Relaxed structures: Mg2La3Au3Sn

Films of Mg2La3Au3Sn with (010) faces were cut to different thicknesses. Each has the bulk's composition, and bare surfaces. Indices refer to the conventional cell of the ordered crystal (Amm2). On the hexagonal axes of the simpler crystal in which Mg and Sn aren't told apart, (010) is of the type {10-10}. The in-plane lattice was held at the bulk's, and all atoms relaxed.

The (010) surface of Mg2La3Au3Sn (Amm2), 6.5 Å film, relaxed in r2SCAN:
9
Lattice="7.8897 0 0 0 4.3589 0 0 0 18.3352" pbc="T T F"
La 1.132 0 6.771
Au 3.473 2.179 7.033
Mg 6.225 2.179 7.501
La 3.948 0 9.168
Au 6.923 0 9.168
Sn 1.111 2.179 9.168
Mg 6.225 2.179 10.834
Au 3.473 2.179 11.302
La 1.132 0 11.564

The (010) surface of Mg2La3Au3Sn (Amm2), 6.5 Å film, relaxed in PBEsol:
9
Lattice="7.754 0 0 0 4.3295 0 0 0 18.3352" pbc="T T F"
La 1.132 0 6.772
Au 3.363 2.165 7.082
Mg 6.103 2.165 7.492
La 3.894 0 9.168
Au 6.858 0 9.168
Sn 1.113 2.165 9.168
Mg 6.103 2.165 10.843
Au 3.363 2.165 11.254
La 1.132 0 11.563

The (010) surface of Mg2La3Au3Sn (Amm2), 13.1 Å film, relaxed in r2SCAN:
18
Lattice="7.8897 0 0 0 4.3589 0 0 0 24.8827" pbc="T T F"
La 1.174 0 6.703
Au 3.477 2.179 6.958
Mg 6.258 2.179 7.476
La 3.922 0 9.114
Au 6.961 0 9.101
Sn 1.177 2.179 9.192
Mg 6.279 2.179 10.718
Au 3.414 2.179 11.398
La 0.977 0 11.762
La 4.922 0 13.121
Au 7.359 2.179 13.485
Mg 2.334 2.179 14.165
Sn 5.122 2.179 15.691
Au 3.016 0 15.782
La 7.867 0 15.769
Mg 2.314 2.179 17.407
Au 7.422 2.179 17.925
La 5.119 0 18.18

The (010) surface of Mg2La3Au3Sn (Amm2), 13.1 Å film, relaxed in PBEsol:
18
Lattice="7.754 0 0 0 4.3295 0 0 0 24.8827" pbc="T T F"
La 1.175 0 6.74
Au 3.352 2.165 7.077
Mg 6.117 2.165 7.503
Au 6.902 0 9.121
La 3.868 0 9.171
Sn 1.18 2.165 9.237
Mg 6.173 2.165 10.746
Au 3.332 2.165 11.401
La 0.963 0 11.791
La 4.84 0 13.092
Au 7.209 2.165 13.482
Mg 2.296 2.165 14.136
Sn 5.057 2.165 15.646
La 7.745 0 15.712
Au 3.025 0 15.761
Mg 2.24 2.165 17.38
Au 7.229 2.165 17.806
La 5.052 0 18.143

The (010) surface of Mg2La3Au3Sn (Amm2), 19.6 Å film, relaxed in r2SCAN:
27
Lattice="7.8897 0 0 0 4.3589 0 0 0 31.4301" pbc="T T F"
La 1.194 0 6.667
Au 3.496 2.179 6.914
Mg 6.283 2.179 7.428
La 3.938 0 9.064
Au 6.984 0 9.062
Sn 1.2 2.179 9.164
Mg 6.287 2.179 10.666
Au 3.411 2.179 11.361
La 0.981 0 11.743
La 4.924 0 13.052
Au 7.335 2.179 13.438
Mg 2.339 2.179 14.131
Au 3.049 0 15.715
La 7.828 0 15.715
Sn 5.136 2.179 15.715
Mg 2.339 2.179 17.3
Au 7.335 2.179 17.992
La 4.924 0 18.378
La 0.981 0 19.687
Au 3.411 2.179 20.069
Mg 6.287 2.179 20.764
Sn 1.2 2.179 22.266
La 3.938 0 22.367
Au 6.984 0 22.368
Mg 6.283 2.179 24.002
Au 3.496 2.179 24.516
La 1.194 0 24.763

The (010) surface of Mg2La3Au3Sn (Amm2), 19.6 Å film, relaxed in PBEsol:
27
Lattice="7.754 0 0 0 4.3295 0 0 0 31.4301" pbc="T T F"
La 1.191 0 6.742
Au 3.368 2.165 7.074
Mg 6.139 2.165 7.5
Au 6.921 0 9.128
La 3.88 0 9.164
Sn 1.197 2.165 9.249
Mg 6.177 2.165 10.738
Au 3.332 2.165 11.405
La 0.962 0 11.811
La 4.843 0 13.066
Au 7.19 2.165 13.488
Mg 2.294 2.165 14.136
Au 3.049 0 15.715
La 7.704 0 15.715
Sn 5.077 2.165 15.715
Mg 2.294 2.165 17.294
Au 7.19 2.165 17.942
La 4.843 0 18.364
La 0.962 0 19.619
Au 3.332 2.165 20.025
Mg 6.177 2.165 20.692
Sn 1.197 2.165 22.181
La 3.88 0 22.266
Au 6.921 0 22.303
Mg 6.139 2.165 23.93
Au 3.368 2.165 24.357
La 1.191 0 24.688
